Relaxed structures: R-3 Pd20Te7(10-11) on Pmn21 Cu2MgSiS4(110)

2 cells of Pd20Te7(10-11) on 2 of Cu2MgSiS4(110), with [10-1-2] along [1-10]; the film is strained by +3.6% and −3.1% in the plane and +0.0% along its normal. The learned potential PET-MAD placed the film on the substrate, for up to three pairs of terminations. DFT then relaxed up to 6 Å on each side of the interface, with the rest of the substrate held and the rest of the film rigid, and the same atoms of each slab alone.

The interface (32 Cu, 16 Mg, 80 Pd, 64 S, 16 Si and 28 Te atoms), relaxed in r2SCAN+rVV10:
236
Lattice="0 9.8552 0 -12.3078 0 0 0 0 48" pbc="T T F"
S -8.661 2.237 7.035
S -2.507 2.237 7.035
S -11.475 4.789 7.557
S -5.321 4.789 7.557
Mg -6.445 2.689 7.803
Mg -0.291 2.689 7.803
Cu -9.363 4.131 7.98
Cu -3.209 4.131 7.98
S -8.547 8.83 8.162
S -2.393 8.83 8.162
Si -9.212 0.908 8.616
Si -3.058 0.908 8.616
S -11.37 0.838 8.69
S -5.216 0.838 8.69
Cu -6.469 8.843 8.835
Cu -0.316 8.843 8.835
S -8.223 5.454 9.363
S -2.069 5.454 9.363
Si -12.23 5.375 9.45
Si -6.076 5.375 9.45
S -11.429 7.3 9.868
S -5.275 7.3 9.868
Cu -9.125 7.523 9.908
Cu -2.971 7.523 9.908
S -8.465 1.63 10.536
S -2.311 1.63 10.536
Cu -6.175 1.809 10.552
Cu -0.021 1.809 10.552
Mg -9.173 3.938 11.044
Mg -3.019 3.938 11.044
S -11.639 3.972 10.982
S -5.485 3.972 10.982
Mg -12.264 8.143 11.999
S -8.543 8.082 12.031
Mg -6.111 8.143 11.999
S -2.39 8.082 12.031
Cu -9.239 0.379 12.339
Cu -3.085 0.379 12.339
S -11.506 0.579 12.374
S -5.353 0.579 12.374
Cu -6.162 4.706 13.046
Cu -0.008 4.706 13.046
S -8.43 4.773 13.237
S -2.276 4.773 13.237
Si -9.184 6.746 13.572
Si -3.03 6.746 13.572
S -11.32 6.677 13.653
S -5.167 6.677 13.653
S -8.243 1.295 14.187
S -2.09 1.295 14.187
Si -12.261 1.226 14.268
Si -6.107 1.226 14.268
S -11.506 3.199 14.603
S -5.353 3.199 14.603
Cu -9.239 3.266 14.794
Cu -3.085 3.266 14.794
S -8.43 7.393 15.466
S -2.276 7.393 15.466
Cu -6.162 7.592 15.501
Cu -0.008 7.592 15.501
S -11.623 9.76 15.822
S -5.469 9.76 15.822
Mg -9.171 9.698 15.894
Mg -3.017 9.698 15.894
Mg -12.248 3.992 16.81
Mg -6.094 3.992 16.81
S -8.546 3.93 16.882
S -2.392 3.93 16.882
Cu -9.239 6.097 17.202
Cu -3.085 6.097 17.202
S -11.506 6.297 17.238
S -5.353 6.297 17.238
Cu -6.162 0.568 17.91
Cu -0.008 0.568 17.91
S -8.43 0.636 18.101
S -2.276 0.636 18.101
Si -9.184 2.609 18.436
Si -3.03 2.609 18.436
S -11.32 2.539 18.517
S -5.167 2.539 18.517
Si -12.261 6.944 19.132
Si -6.107 6.944 19.132
S -8.243 7.013 19.051
S -2.09 7.013 19.051
S -11.506 8.917 19.466
S -5.353 8.917 19.466
Cu -9.239 8.984 19.658
Cu -3.085 8.984 19.658
S -8.43 3.255 20.33
S -2.276 3.255 20.33
Cu -6.162 3.455 20.365
Cu -0.008 3.455 20.365
Mg -3.041 5.54 20.709
S -11.621 5.628 20.692
Mg -9.175 5.554 20.747
S -5.483 5.617 20.694
Mg -12.204 9.739 21.705
S -8.538 9.668 21.718
S -2.364 9.665 21.724
Mg -6.068 9.752 21.684
Cu -9.212 1.988 22.107
Cu -3.101 1.972 22.069
S -11.481 2.211 22.112
S -5.367 2.233 22.112
Cu -6.13 6.226 22.823
Cu -12.234 6.289 22.803
S -2.216 6.288 22.882
S -8.401 6.352 22.943
Si -2.951 8.255 23.233
S -5.097 8.2 23.307
Si -9.168 8.324 23.256
S -11.298 8.285 23.459
S -2.066 2.933 23.875
S -8.264 2.829 24.008
Si -6.116 2.89 24.026
Si -12.211 2.972 23.988
Cu -3.24 4.781 24.247
Cu -9.32 4.819 24.363
S -11.559 4.903 24.479
S -5.418 4.854 24.525
S -2.166 8.778 25.128
S -8.336 9.052 25.09
Cu -6.044 9.092 25.127
S -5.351 1.391 25.341
Mg -2.877 1.286 25.441
S -11.606 1.576 25.525
Cu -12.111 9.108 25.466
Mg -9.113 1.487 25.967
Pd -3.258 3.874 26.774
Te -8.526 5.186 26.891
Pd -5.618 5.394 26.917
Pd -7.248 7.567 26.863
Pd -9.821 8.531 26.883
Pd -0.88 2.464 27.106
Pd -4.426 8.477 27.273
Pd -11.032 5.98 27.49
Pd -0.948 7.737 27.495
Pd -4.818 1.534 27.637
Pd -7.347 3.046 27.763
Pd -10.259 3.233 27.801
Pd -11.708 0.417 27.947
Te -2.267 0.161 28.042
Te -1.016 4.876 28.146
Pd -3.295 6.198 28.398
Te -6.616 9.541 28.421
Pd -8.967 0.832 28.571
Te -4.951 3.847 28.907
Pd -8.732 6.622 29.126
Te -10.967 8.147 29.121
Pd -2.638 2.399 29.223
Pd -5.894 7.15 29.361
Pd -12.104 2.521 29.775
Pd -4.55 0.114 30.095
Pd -7.204 4.568 30.201
Pd -10.92 5.042 30.196
Pd -0.737 6.952 30.198
Pd -6.782 1.859 30.25
Te -9.389 2.832 30.349
Pd -0.973 9.683 30.314
Te -3.277 7.717 30.521
Pd -1.652 4.472 30.774
Pd -7.762 9.161 30.807
Pd -10.522 0.387 30.895
Pd -4.464 5.345 30.98
Pd -4.077 2.572 31.495
Pd -10.036 7.49 31.529
Te -1.457 1.931 31.738
Te -7.45 6.685 31.663
Pd -11.336 2.923 32.52
Pd -9.169 4.762 32.475
Pd -5.182 7.851 32.52
Pd -3.015 9.69 32.475
Te -5.837 0.691 32.579
Pd -6.484 3.385 32.647
Te -11.991 5.618 32.579
Pd -0.33 8.312 32.647
Pd -8.652 1.552 32.684
Pd -2.498 6.48 32.684
Te -4.182 4.532 33.47
Te -10.336 9.46 33.47
Pd -1.575 3.753 33.648
Pd -7.729 8.681 33.648
Pd -1.105 0.955 34.253
Pd -3.826 1.975 34.287
Pd -7.259 5.883 34.253
Pd -9.98 6.902 34.287
Te -8.469 3.465 34.722
Te -2.315 8.392 34.722
Pd -10.584 1.664 35.022
Pd -11.022 4.401 35.008
Pd -4.43 6.592 35.022
Pd -4.868 9.329 35.008
Pd -7.101 1.23 35.071
Pd -0.948 6.157 35.071
Pd -5.817 3.765 35.428
Pd -11.971 8.693 35.428
Te -0.609 2.867 35.992
Pd -3.04 4.308 35.956
Te -6.763 7.795 35.992
Pd -9.193 9.235 35.956
Pd -2.715 0.166 36.703
Pd -8.868 5.094 36.703
Te -4.791 1.751 36.794
Te -10.945 6.678 36.794
Pd -0.112 0.727 37.397
Pd -6.266 5.655 37.397
Pd -7.344 2.919 37.551
Pd -1.19 7.846 37.551
Pd -6.736 0.129 37.654
Pd -0.583 5.056 37.654
Pd -10.812 3.248 37.766
Pd -4.658 8.176 37.766
Te -9.311 1.079 37.897
Te -3.157 6.006 37.897
Pd -2.205 2.575 38
Pd -8.359 7.503 38
Pd -4.623 3.73 38.581
Pd -10.777 8.657 38.581
Pd -3.477 0.536 39.516
Pd -9.631 5.464 39.516
Te -7.053 4.573 39.754
Te -0.899 9.5 39.754
Pd -11.097 1.273 39.923
Pd -6.111 1.702 39.926
Pd -8.828 2.721 39.929
Pd -4.943 6.201 39.923
Pd -12.265 6.629 39.926
Pd -2.675 7.649 39.929
Pd -2.19 4.756 39.986
Pd -8.344 9.684 39.986
Te -11.778 3.967 40.222
Te -5.625 8.895 40.222
Pd -1.341 2.136 40.508
Pd -7.495 7.063 40.508
Te -3.819 2.841 40.992
Te -9.973 7.769 40.992

The strained slab of R-3 Pd20Te7(10-11) alone (80 Pd and 28 Te atoms), relaxed in r2SCAN+rVV10:
108
Lattice="0 9.8552 0 -12.3078 0 0 0 0 28" pbc="T T F"
Te -2.778 0.382 7.024
Te -7.595 0.798 7.043
Te -1.093 5.661 7.008
Te -8.066 6.133 6.973
Pd -9.319 8.56 7.327
Pd -6.548 8.266 7.367
Pd -2.321 3.389 7.709
Pd -0.454 1.157 7.906
Pd -5.177 1.037 8.047
Pd -1.28 8.141 8.034
Pd -7.043 3.138 8.104
Pd -11.97 3.815 8.089
Pd -5.746 5.681 8.086
Pd -4.07 8.307 8.215
Pd -11.248 6.551 8.347
Pd -9.789 1.54 8.372
Pd -9.366 4.391 8.441
Pd -2.991 5.866 8.803
Te -11.257 9.122 8.906
Te -4.596 3.542 9.137
Pd -8.697 6.917 9.416
Pd -2.781 1.452 9.483
Pd -7.741 9.596 9.504
Pd -6.024 7.478 10.039
Pd -11.831 2.155 10.208
Pd -1.624 4.04 10.442
Pd -4.888 0.023 10.549
Pd -7.212 4.776 10.469
Pd -11.136 4.86 10.53
Pd -0.825 6.75 10.547
Pd -1.02 9.542 10.533
Pd -6.781 2.012 10.577
Te -9.294 2.918 10.657
Te -3.278 7.79 10.696
Pd -10.09 0.191 11.054
Pd -4.474 5.392 11.167
Pd -10.301 7.398 11.591
Pd -4.051 2.634 11.661
Te -7.68 6.94 11.947
Te -1.428 1.941 11.971
Pd -9.163 4.874 12.721
Pd -3.009 9.802 12.721
Te -5.832 0.802 12.825
Pd -11.33 3.035 12.766
Te -11.985 5.73 12.825
Pd -5.176 7.962 12.766
Pd -8.646 1.663 12.93
Pd -6.478 3.496 12.893
Pd -2.492 6.591 12.93
Pd -0.325 8.424 12.893
Te -4.176 4.644 13.715
Te -10.33 9.572 13.715
Pd -1.569 3.865 13.894
Pd -7.723 8.792 13.894
Pd -1.099 1.067 14.499
Pd -3.82 2.086 14.533
Pd -7.253 5.994 14.499
Pd -9.974 7.014 14.533
Te -8.463 3.576 14.968
Te -2.309 8.504 14.968
Pd -7.096 1.341 15.317
Pd -10.578 1.776 15.267
Pd -11.016 4.513 15.254
Pd -0.942 6.269 15.317
Pd -4.424 6.703 15.267
Pd -4.862 9.44 15.254
Pd -5.812 3.877 15.674
Pd -11.966 8.805 15.674
Te -0.603 2.979 16.238
Pd -3.034 4.419 16.202
Te -6.757 7.907 16.238
Pd -9.188 9.347 16.202
Pd -2.709 0.278 16.949
Pd -8.863 5.205 16.949
Te -4.785 1.862 17.04
Te -10.939 6.79 17.04
Pd -0.106 0.839 17.643
Pd -6.26 5.766 17.643
Pd -7.338 3.03 17.797
Pd -1.184 7.958 17.797
Pd -6.731 0.24 17.9
Pd -0.577 5.168 17.9
Pd -10.806 3.36 18.011
Pd -4.652 8.288 18.011
Te -9.305 1.19 18.142
Te -3.151 6.118 18.142
Pd -2.199 2.687 18.246
Pd -8.353 7.615 18.246
Pd -4.617 3.841 18.827
Pd -10.771 8.769 18.827
Pd -3.471 0.648 19.761
Pd -9.625 5.576 19.761
Te -7.047 4.684 19.999
Te -0.893 9.612 19.999
Pd -11.091 1.385 20.169
Pd -6.105 1.813 20.172
Pd -8.823 2.833 20.175
Pd -2.184 4.868 20.231
Pd -4.937 6.312 20.169
Pd -12.259 6.741 20.172
Pd -2.669 7.761 20.175
Pd -8.338 9.796 20.231
Te -11.773 4.079 20.468
Te -5.619 9.007 20.468
Pd -1.335 2.247 20.754
Pd -7.489 7.175 20.754
Te -3.813 2.953 21.238
Te -9.967 7.88 21.238

The interface (32 Cu, 16 Mg, 80 Pd, 64 S, 16 Si and 28 Te atoms), relaxed in r2SCAN+rVV10:
236
Lattice="0 9.8552 0 -12.3078 0 0 0 0 48" pbc="T T F"
S -8.661 2.237 6.815
S -2.507 2.237 6.815
S -11.475 4.789 7.337
S -5.321 4.789 7.337
Mg -6.445 2.689 7.584
Mg -0.291 2.689 7.584
Cu -9.363 4.131 7.76
Cu -3.209 4.131 7.76
S -8.547 8.83 7.942
S -2.393 8.83 7.942
Si -9.212 0.908 8.396
Si -3.058 0.908 8.396
S -11.37 0.838 8.47
S -5.216 0.838 8.47
Cu -6.469 8.843 8.615
Cu -0.316 8.843 8.615
S -8.223 5.454 9.143
S -2.069 5.454 9.143
Si -12.23 5.375 9.23
Si -6.076 5.375 9.23
S -11.429 7.3 9.648
S -5.275 7.3 9.648
Cu -9.125 7.523 9.688
Cu -2.971 7.523 9.688
S -8.465 1.63 10.316
S -2.311 1.63 10.316
Cu -6.175 1.809 10.332
Cu -0.021 1.809 10.332
Mg -9.173 3.938 10.824
Mg -3.019 3.938 10.824
S -11.639 3.972 10.762
S -5.485 3.972 10.762
Mg -12.264 8.143 11.78
S -8.543 8.082 11.812
Mg -6.111 8.143 11.78
S -2.39 8.082 11.812
Cu -9.239 0.379 12.119
Cu -3.085 0.379 12.119
S -11.506 0.579 12.154
S -5.353 0.579 12.154
Cu -6.162 4.706 12.826
Cu -0.008 4.706 12.826
S -8.43 4.773 13.017
S -2.276 4.773 13.017
S -11.32 6.677 13.433
Si -9.184 6.746 13.352
S -5.167 6.677 13.433
Si -3.03 6.746 13.352
Si -12.261 1.226 14.048
Si -6.107 1.226 14.048
S -8.243 1.295 13.967
S -2.09 1.295 13.967
S -11.506 3.199 14.383
S -5.353 3.199 14.383
Cu -9.239 3.266 14.574
Cu -3.085 3.266 14.574
S -8.43 7.393 15.246
S -2.276 7.393 15.246
Cu -6.162 7.592 15.281
Cu -0.008 7.592 15.281
S -11.623 9.76 15.602
S -5.469 9.76 15.602
Mg -9.171 9.698 15.674
Mg -3.017 9.698 15.674
Mg -12.248 3.992 16.59
Mg -6.094 3.992 16.59
S -8.546 3.93 16.662
S -2.392 3.93 16.662
Cu -9.239 6.097 16.983
Cu -3.085 6.097 16.983
S -11.506 6.297 17.018
S -5.353 6.297 17.018
Cu -6.162 0.568 17.69
Cu -0.008 0.568 17.69
S -8.43 0.636 17.881
S -2.276 0.636 17.881
Si -9.184 2.609 18.216
Si -3.03 2.609 18.216
S -11.32 2.539 18.297
S -5.167 2.539 18.297
S -8.243 7.013 18.831
S -2.09 7.013 18.831
Si -12.261 6.944 18.912
Si -6.107 6.944 18.912
S -11.506 8.917 19.246
S -5.353 8.917 19.246
Cu -9.239 8.984 19.438
Cu -3.085 8.984 19.438
S -8.43 3.255 20.11
S -2.276 3.255 20.11
Cu -6.162 3.455 20.145
Cu -0.008 3.455 20.145
S -5.486 5.606 20.449
Mg -3.053 5.534 20.463
S -11.615 5.618 20.465
Mg -9.166 5.556 20.539
Mg -12.264 9.774 21.445
Mg -6.082 9.645 21.486
S -2.43 9.632 21.559
S -8.547 9.655 21.561
Cu -3.105 1.976 21.839
S -5.392 2.133 21.8
S -11.451 2.228 21.864
Cu -9.176 2.007 21.955
Cu -6.206 6.147 22.54
Cu -12.255 6.248 22.584
S -2.223 6.304 22.613
S -8.453 6.311 22.768
Si -3.064 8.221 23.061
S -11.34 8.251 23.122
Si -9.199 8.3 23.091
S -5.199 8.095 23.17
Si -6.046 2.804 23.733
S -2.031 2.85 23.689
Cu -3.254 4.682 23.708
Si -12.197 2.918 23.753
S -8.209 2.778 23.933
S -5.384 4.753 24.141
Cu -9.302 4.745 24.223
S -11.536 4.867 24.267
Cu -6.376 9.208 24.778
Cu -0.055 9.307 24.839
S -5.149 1.217 24.887
S -2.213 8.644 24.963
S -8.552 8.878 25.039
S -11.465 1.509 25.169
Mg -2.691 1.173 25.268
Mg -9.08 1.49 25.94
Pd -8.368 4.218 26.657
Pd -11.059 5.12 26.682
Pd -9.069 7.231 27.01
Pd -5.164 0.95 27.226
Pd -0.196 0.93 27.178
Te -5.796 3.688 27.224
Te -11.754 8.118 27.215
Pd -2.663 9.302 27.289
Pd -6.401 6.354 27.443
Pd -2.817 2.435 27.52
Te -1.226 4.445 27.642
Pd -3.766 5.223 28.049
Te -7.173 9.029 28.004
Pd -9.835 9.837 28.136
Pd -7.699 1.916 28.284
Pd -10.388 2.78 28.323
Pd -1.546 6.962 28.526
Te -9.38 5.247 28.799
Pd -4.443 7.892 28.769
Te -3.036 0.628 29.473
Pd -0.849 2.386 29.461
Pd -4.65 2.848 29.535
Pd -6.906 4.503 29.509
Pd -0.488 9.377 29.518
Pd -11.885 4.975 29.616
Pd -10.553 7.538 29.59
Pd -7.659 7.219 29.825
Pd -5.712 0.24 29.856
Te -10.87 1.207 30.365
Pd -2.345 4.672 30.438
Te -4.771 5.965 30.424
Pd -8.489 9.816 30.553
Te -6.818 2.308 31.119
Pd -9.141 3.741 31.083
Te -0.501 7.124 31.099
Pd -2.867 8.49 31.12
Pd -5.69 8.126 31.713
Pd -11.86 3.25 31.754
Pd -0.832 0.657 32.093
Pd -4.326 1.098 32.137
Pd -4.755 3.834 32.149
Pd -6.986 5.584 32.093
Pd -10.48 6.026 32.137
Pd -10.909 8.761 32.149
Te -2.206 2.89 32.438
Te -8.36 7.817 32.438
Pd -7.148 0.382 32.907
Pd -9.87 1.404 32.873
Pd -0.994 5.31 32.907
Pd -3.717 6.331 32.873
Pd -7.618 3.178 33.511
Pd -1.464 8.106 33.511
Te -10.228 3.962 33.689
Te -4.074 8.89 33.689
Pd -2.393 0.98 34.473
Pd -0.226 2.82 34.519
Pd -8.546 5.908 34.473
Pd -6.38 7.747 34.519
Te -11.878 0.125 34.577
Pd -5.077 2.358 34.645
Te -5.724 5.052 34.577
Pd -11.231 7.286 34.645
Pd -2.909 4.191 34.683
Pd -9.063 9.118 34.683
Te -7.38 1.21 35.468
Te -1.226 6.138 35.468
Pd -9.986 1.99 35.646
Pd -3.832 6.917 35.646
Pd -10.545 4.745 36.177
Pd -4.391 9.672 36.177
Pd -7.838 3.707 36.377
Pd -1.684 8.635 36.377
Te -3.09 2.274 36.693
Te -9.244 7.201 36.693
Pd -0.561 1.297 36.891
Pd -6.715 6.225 36.891
Pd -1 4.08 37.025
Pd -4.496 4.441 37.01
Pd -7.154 9.008 37.025
Pd -10.649 9.368 37.01
Pd -5.776 1.833 37.486
Pd -11.93 6.761 37.486
Te -11.005 2.867 38.042
Te -4.851 7.794 38.042
Pd -8.627 1.342 38.085
Pd -2.473 6.27 38.085
Pd -2.931 0.468 38.521
Pd -9.085 5.395 38.521
Te -6.598 4.062 38.693
Te -0.444 8.989 38.693
Pd -1.2 2.603 39.416
Pd -7.354 7.531 39.416
Pd -11.821 4.846 39.506
Pd -5.667 9.773 39.506
Pd -4.122 2.892 39.592
Pd -10.276 7.819 39.592
Pd -10.961 0.776 39.656
Pd -4.807 5.703 39.656
Pd -9.508 3.187 40.211
Pd -3.354 8.115 40.211
Te -2.275 4.878 40.296
Te -8.428 9.805 40.296
Pd -6.911 2.171 40.352
Pd -0.757 7.099 40.352
Pd -1.323 0.215 40.804
Pd -7.477 5.143 40.804
Te -3.867 0.796 41.196
Te -10.021 5.724 41.196

The strained slab of R-3 Pd20Te7(10-11) alone (80 Pd and 28 Te atoms), relaxed in r2SCAN+rVV10:
108
Lattice="0 9.8552 0 -12.3078 0 0 0 0 28" pbc="T T F"
Te -5.288 3.959 6.54
Te -11.915 8.261 7.271
Pd -7.916 3.841 7.431
Pd -2.057 9.271 7.41
Pd -3.05 2.332 7.547
Pd -8.96 7.355 7.627
Pd -0.237 1.502 7.75
Pd -11.307 5.737 7.684
Pd -6.17 6.092 7.67
Pd -5.855 1.862 7.883
Te -1.06 4.062 8.036
Te -7.49 9.465 8.005
Pd -10.164 0.024 8.331
Pd -3.637 4.957 8.364
Pd -10.587 3.142 8.795
Pd -1.497 6.864 8.827
Pd -4.151 7.786 8.854
Te -9.095 5.303 9.196
Te -3.302 0.411 9.347
Pd -8.206 1.866 9.302
Pd -6.593 4.385 9.826
Pd -7.176 7.321 9.84
Pd -0.423 9.431 9.763
Pd -10.561 7.451 9.937
Pd -5.849 0.07 10.041
Pd -4.328 2.721 10.003
Pd -1.407 2.346 10.098
Pd -12.118 4.983 10.219
Te -10.8 1.211 10.618
Te -4.78 6.074 10.633
Pd -8.644 9.482 10.794
Pd -2.488 4.869 10.883
Te -6.643 2.243 11.438
Pd -9.026 3.747 11.372
Te -0.541 7.216 11.372
Pd -2.832 8.676 11.381
Pd -5.646 8.118 12.042
Pd -11.813 3.128 12.082
Pd -0.815 0.633 12.381
Pd -4.31 1.075 12.424
Pd -4.739 3.81 12.437
Pd -6.969 5.561 12.381
Pd -10.464 6.002 12.424
Pd -10.893 8.738 12.437
Te -2.19 2.866 12.725
Te -8.344 7.794 12.725
Pd -7.132 0.359 13.194
Pd -9.854 1.38 13.161
Pd -0.978 5.286 13.194
Pd -3.7 6.308 13.161
Pd -7.601 3.155 13.798
Pd -1.448 8.082 13.798
Te -10.211 3.939 13.976
Te -4.057 8.867 13.976
Pd -2.376 0.957 14.761
Pd -0.209 2.796 14.806
Pd -8.53 5.885 14.761
Pd -6.363 7.724 14.806
Te -11.862 0.101 14.865
Pd -5.061 2.335 14.933
Te -5.708 5.029 14.865
Pd -11.215 7.262 14.933
Pd -2.893 4.167 14.97
Pd -9.047 9.095 14.97
Te -7.363 1.187 15.756
Te -1.209 6.114 15.756
Pd -9.97 1.966 15.934
Pd -3.816 6.894 15.934
Pd -10.528 4.721 16.465
Pd -4.375 9.649 16.465
Pd -7.822 3.684 16.665
Pd -1.668 8.611 16.665
Te -3.074 2.25 16.981
Te -9.228 7.178 16.981
Pd -0.544 1.274 17.179
Pd -6.698 6.201 17.179
Pd -0.984 4.057 17.312
Pd -4.479 4.417 17.298
Pd -7.138 8.985 17.312
Pd -10.633 9.345 17.298
Pd -5.759 1.809 17.774
Pd -11.913 6.737 17.774
Te -10.989 2.843 18.33
Te -4.835 7.771 18.33
Pd -8.611 1.319 18.372
Pd -2.457 6.246 18.372
Pd -2.914 0.444 18.809
Pd -9.068 5.372 18.809
Te -6.582 4.038 18.981
Te -0.428 8.966 18.981
Pd -1.184 2.58 19.704
Pd -7.338 7.507 19.704
Pd -11.805 4.822 19.794
Pd -5.651 9.75 19.794
Pd -10.945 0.752 19.944
Pd -4.105 2.868 19.88
Pd -4.791 5.68 19.944
Pd -10.259 7.796 19.88
Pd -9.492 3.164 20.498
Pd -3.338 8.091 20.498
Pd -6.895 2.148 20.64
Te -2.258 4.854 20.584
Pd -0.741 7.075 20.64
Te -8.412 9.782 20.584
Pd -1.306 0.192 21.092
Pd -7.46 5.119 21.092
Te -3.85 0.773 21.484
Te -10.004 5.7 21.484

The interface (32 Cu, 16 Mg, 80 Pd, 64 S, 16 Si and 28 Te atoms), relaxed in r2SCAN+rVV10:
236
Lattice="0 9.8552 0 -12.3078 0 0 0 0 48" pbc="T T F"
S -8.661 2.237 6.912
S -2.507 2.237 6.912
S -11.475 4.789 7.434
S -5.321 4.789 7.434
Mg -6.445 2.689 7.68
Mg -0.291 2.689 7.68
Cu -9.363 4.131 7.856
Cu -3.209 4.131 7.856
S -8.547 8.83 8.039
S -2.393 8.83 8.039
Si -9.212 0.908 8.492
Si -3.058 0.908 8.492
S -11.37 0.838 8.566
S -5.216 0.838 8.566
Cu -6.469 8.843 8.712
Cu -0.316 8.843 8.712
S -8.223 5.454 9.239
S -2.069 5.454 9.239
Si -12.23 5.375 9.327
Si -6.076 5.375 9.327
S -11.429 7.3 9.744
S -5.275 7.3 9.744
Cu -9.125 7.523 9.784
Cu -2.971 7.523 9.784
S -8.465 1.63 10.412
S -2.311 1.63 10.412
Cu -6.175 1.809 10.428
Cu -0.021 1.809 10.428
Mg -9.173 3.938 10.921
Mg -3.019 3.938 10.921
S -11.639 3.972 10.858
S -5.485 3.972 10.858
Mg -12.264 8.143 11.876
S -8.543 8.082 11.908
Mg -6.111 8.143 11.876
S -2.39 8.082 11.908
Cu -9.239 0.379 12.215
Cu -3.085 0.379 12.215
S -11.506 0.579 12.251
S -5.353 0.579 12.251
Cu -6.162 4.706 12.922
Cu -0.008 4.706 12.922
S -8.43 4.773 13.114
S -2.276 4.773 13.114
Si -9.184 6.746 13.449
Si -3.03 6.746 13.449
S -11.32 6.677 13.53
S -5.167 6.677 13.53
Si -12.261 1.226 14.145
Si -6.107 1.226 14.145
S -8.243 1.295 14.063
S -2.09 1.295 14.063
S -11.506 3.199 14.479
S -5.353 3.199 14.479
Cu -9.239 3.266 14.671
Cu -3.085 3.266 14.671
S -8.43 7.393 15.342
S -2.276 7.393 15.342
Cu -6.162 7.592 15.378
Cu -0.008 7.592 15.378
S -11.623 9.76 15.698
S -5.469 9.76 15.698
Mg -9.171 9.698 15.771
Mg -3.017 9.698 15.771
Mg -12.248 3.992 16.686
Mg -6.094 3.992 16.686
S -8.546 3.93 16.759
S -2.392 3.93 16.759
Cu -9.239 6.097 17.079
Cu -3.085 6.097 17.079
S -11.506 6.297 17.115
S -5.353 6.297 17.115
Cu -6.162 0.568 17.786
Cu -0.008 0.568 17.786
S -8.43 0.636 17.978
S -2.276 0.636 17.978
Si -9.184 2.609 18.312
Si -3.03 2.609 18.312
S -11.32 2.539 18.394
S -5.167 2.539 18.394
S -8.243 7.013 18.927
S -2.09 7.013 18.927
Si -12.261 6.944 19.008
Si -6.107 6.944 19.008
S -11.506 8.917 19.343
S -5.353 8.917 19.343
Cu -9.239 8.984 19.535
Cu -3.085 8.984 19.535
S -8.43 3.255 20.206
S -2.276 3.255 20.206
Cu -6.162 3.455 20.242
Cu -0.008 3.455 20.242
S -5.477 5.613 20.547
Mg -3.029 5.545 20.597
S -11.625 5.635 20.583
Mg -9.172 5.567 20.651
S -8.566 9.633 21.63
Mg -6.112 9.648 21.558
Mg -12.24 9.74 21.558
S -2.399 9.667 21.584
Cu -9.272 1.948 21.922
S -5.371 2.1 21.911
Cu -3.089 1.993 21.973
S -11.529 2.192 22.039
Cu -6.227 6.261 22.592
Cu -12.236 6.287 22.715
S -2.224 6.323 22.776
S -8.467 6.358 22.883
Si -3.007 8.282 23.09
Si -9.177 8.353 23.237
S -5.149 8.174 23.265
S -11.327 8.319 23.327
S -8.292 2.771 23.799
Si -6.133 2.819 23.78
S -2.092 2.834 23.856
Si -12.242 2.936 23.938
Cu -3.31 4.687 23.853
S -5.487 4.78 24.142
Cu -9.34 4.739 24.261
S -11.58 4.873 24.379
Cu -6.249 9.31 24.827
S -2.214 8.923 24.947
S -8.405 8.956 25.135
Cu -12.3 9.381 25.122
S -5.445 1.467 25.328
Mg -2.942 1.359 25.596
S -11.643 1.679 25.618
Mg -9.124 1.436 25.722
Te -8.593 4.771 26.842
Pd -1.408 7.52 26.933
Te -11.053 7.838 27.038
Pd -6.493 2.779 27.063
Te -4.116 4.165 27.088
Pd -0.474 0.219 27.83
Pd -12.063 3.04 27.802
Pd -8.458 7.251 27.761
Pd -2.475 2.316 28.013
Te -3.153 9.299 28.043
Pd -6.348 5.361 28.06
Pd -5.891 8.417 28.067
Pd -9.186 2.625 28.151
Pd -3.746 6.593 28.202
Pd -10.615 5.564 28.421
Te -1.014 5.377 28.524
Te -7.429 0.619 28.579
Pd -9.986 9.572 28.636
Pd -4.851 1.333 28.92
Pd -12.238 7.768 29.456
Pd -4.23 4.161 29.716
Te -11.631 1.437 29.843
Pd -6.838 3.147 29.776
Te -5.721 6.625 30.204
Pd -7.802 8.354 30.241
Pd -1.909 0.605 30.254
Pd -1.296 3.379 30.332
Pd -8.277 5.531 30.272
Pd -10.483 3.688 30.424
Pd -4.116 8.663 30.411
Pd -2.498 6.163 30.64
Pd -8.989 1.241 30.676
Te -10.149 7.226 31.132
Pd -6.257 0.705 31.28
Te -3.885 2.112 31.283
Pd -12.235 5.641 31.3
Te -1.893 8.284 31.94
Pd -11.89 9.696 31.903
Te -8.166 3.378 31.973
Pd -5.794 4.755 31.992
Pd -2.957 4.247 32.545
Pd -9.111 9.174 32.545
Pd -1.679 1.71 32.907
Pd -10.492 2.152 32.95
Pd -7.833 6.638 32.907
Pd -4.338 7.079 32.95
Pd -10.063 4.887 32.962
Pd -3.909 9.815 32.962
Te -0.304 3.943 33.251
Te -6.458 8.871 33.251
Pd -7.67 1.436 33.72
Pd -4.948 2.457 33.687
Pd -1.516 6.363 33.72
Pd -11.101 7.385 33.687
Pd -7.2 4.232 34.324
Pd -1.046 9.159 34.324
Te -10.744 0.088 34.502
Te -4.59 5.016 34.502
Pd -0.118 2.034 35.286
Pd -2.285 3.873 35.332
Pd -6.272 6.962 35.286
Pd -8.439 8.801 35.332
Te -2.94 1.178 35.391
Te -9.094 6.106 35.391
Pd -5.755 0.317 35.496
Pd -9.741 3.412 35.458
Pd -11.909 5.245 35.496
Pd -3.587 8.339 35.458
Te -7.41 2.342 36.324
Te -1.257 7.27 36.324
Pd -4.806 2.941 36.457
Pd -10.96 7.868 36.457
Pd -10.498 0.775 36.97
Pd -4.345 5.703 36.97
Te -11.635 3.358 37.491
Te -5.481 8.285 37.491
Pd -7.654 0.111 37.724
Pd -1.757 2.228 37.668
Pd -1.5 5.038 37.724
Pd -7.911 7.155 37.668
Pd -3.862 0.451 37.783
Pd -6.942 4.591 37.816
Pd -10.016 5.379 37.783
Pd -0.788 9.519 37.816
Pd -9.072 2.753 38.298
Pd -2.918 7.68 38.298
Te -3.681 3.815 38.717
Te -9.835 8.743 38.717
Pd -6.072 2.067 38.8
Pd -12.226 6.995 38.8
Pd -11.447 1.652 39.429
Pd -5.293 6.58 39.429
Te -1.43 0.674 40.224
Pd -1.186 3.427 40.214
Te -7.584 5.601 40.224
Pd -7.34 8.355 40.214
Pd -9.011 0.729 40.285
Pd -3.759 1.778 40.332
Pd -10.587 4.078 40.255
Pd -2.857 5.657 40.285
Pd -9.913 6.705 40.332
Pd -4.433 9.006 40.255
Pd -5.345 4.115 40.642
Pd -11.499 9.043 40.642
Pd -7.939 3.121 40.702
Pd -1.785 8.049 40.702
Te -6.378 0.88 41.099
Te -0.224 5.808 41.099
